Relaxed crystal structures

BaAg2S2 (Pnma), relaxed in HSE06+D3:
{"group": "Pnma", "cell": {"a": 9.939, "b": 4.157, "c": 10.763}, "sites": [["Ba", "4c", 0.2523, 0.25, 0.3112], ["Ag", "4c", 0.0606, 0.25, 0.5952], ["Ag", "4c", 0.0741, 0.25, 0.0518], ["S", "4c", 0.4828, 0.25, 0.6844], ["S", "4c", 0.3217, 0.25, 0.0189]]}

RbAgCdTe2 (Pnma), relaxed in HSE06+D3:
{"group": "Pnma", "cell": {"a": 10.764, "b": 4.648, "c": 12.063}, "sites": [["Rb", "4c", 0.2615, 0.25, 0.3184], ["Cd", "4c", 0.0536, 0.25, 0.6176], ["Ag", "4c", 0.0723, 0.25, 0.0405], ["Te", "4c", 0.4544, 0.25, 0.6716], ["Te", "4c", 0.3364, 0.25, 0.0291]]}

RbAgHgTe2 (Pnma), relaxed in HSE06+D3:
{"group": "Pnma", "cell": {"a": 10.68, "b": 4.652, "c": 12.069}, "sites": [["Rb", "4c", 0.2576, 0.25, 0.3186], ["Hg", "4c", 0.068, 0.25, 0.6277], ["Ag", "4c", 0.0748, 0.25, 0.038], ["Te", "4c", 0.4505, 0.25, 0.6704], ["Te", "4c", 0.3387, 0.25, 0.0268]]}

CsAgCdTe2 (Pnma), relaxed in HSE06+D3:
{"group": "Pnma", "cell": {"a": 10.881, "b": 4.722, "c": 12.202}, "sites": [["Cs", "4c", 0.2565, 0.25, 0.3246], ["Cd", "4c", 0.0471, 0.25, 0.6213], ["Ag", "4c", 0.0799, 0.25, 0.0421], ["Te", "4c", 0.4578, 0.25, 0.6657], ["Te", "4c", 0.344, 0.25, 0.0367]]}

BaAg2Se2 (Pnma), relaxed in HSE06+D3:
{"group": "Pnma", "cell": {"a": 10.268, "b": 4.32, "c": 11.053}, "sites": [["Ba", "4c", 0.2551, 0.25, 0.307], ["Ag", "4c", 0.0617, 0.25, 0.5892], ["Ag", "4c", 0.0672, 0.25, 0.0503], ["Se", "4c", 0.4789, 0.25, 0.6873], ["Se", "4c", 0.318, 0.25, 0.0161]]}

RbCuCdTe2 (Pnma), relaxed in HSE06+D3:
{"group": "Pnma", "cell": {"a": 10.5, "b": 4.497, "c": 11.807}, "sites": [["Rb", "4c", 0.259, 0.25, 0.3184], ["Cd", "4c", 0.0482, 0.25, 0.6223], ["Cu", "4c", 0.0729, 0.25, 0.042], ["Te", "4c", 0.4587, 0.25, 0.657], ["Te", "4c", 0.3292, 0.25, 0.0301]]}

RbLiHgTe2 (Pnma), relaxed in HSE06+D3:
{"group": "Pnma", "cell": {"a": 10.754, "b": 4.61, "c": 11.971}, "sites": [["Rb", "4c", 0.2478, 0.25, 0.319], ["Hg", "4c", 0.0568, 0.25, 0.6301], ["Li", "4c", 0.087, 0.25, 0.0494], ["Te", "4c", 0.469, 0.25, 0.6558], ["Te", "4c", 0.3399, 0.25, 0.0321]]}

CsAgCdTeSe (Pnma), relaxed in HSE06+D3:
{"group": "Pnma", "cell": {"a": 10.504, "b": 4.64, "c": 11.864}, "sites": [["Cs", "4c", 0.2553, 0.25, 0.3297], ["Cd", "4c", 0.0496, 0.25, 0.6136], ["Ag", "4c", 0.0892, 0.25, 0.0406], ["Te", "4c", 0.4547, 0.25, 0.6675], ["Se", "4c", 0.3518, 0.25, 0.039]]}

RbAgCdTe2 (I-4m2), relaxed in HSE06+D3:
{"group": "I-4m2", "cell": {"a": 4.461, "c": 15.091}, "sites": [["Rb", "2a", 0, 0, 0], ["Ag", "2c", 0, 0.5, 0.25], ["Cd", "2d", 0, 0.5, 0.75], ["Te", "4e", 0, 0, 0.3692]]}

RbAgCdTe2 (Cccm), relaxed in HSE06+D3:
{"group": "Cccm", "cell": {"a": 6.24, "b": 15.02, "c": 6.428}, "sites": [["Rb", "4f", 0.25, 0.75, 0], ["Ag", "4a", 0, 0, 0.25], ["Cd", "4b", 0, 0.5, 0.25], ["Te", "8l", 0.2529, 0.1186, 0]]}

RbAgCdTe2 (Pnma), relaxed in HSE06+D3:
{"group": "Pnma", "cell": {"a": 11.175, "b": 4.628, "c": 12.109}, "sites": [["Rb", "4c", 0.2384, 0.25, 0.3214], ["Ag", "4c", 0.0615, 0.25, 0.6243], ["Cd", "4c", 0.1089, 0.25, 0.0484], ["Te", "4c", 0.4829, 0.25, 0.6594], ["Te", "4c", 0.3527, 0.25, 0.0329]]}
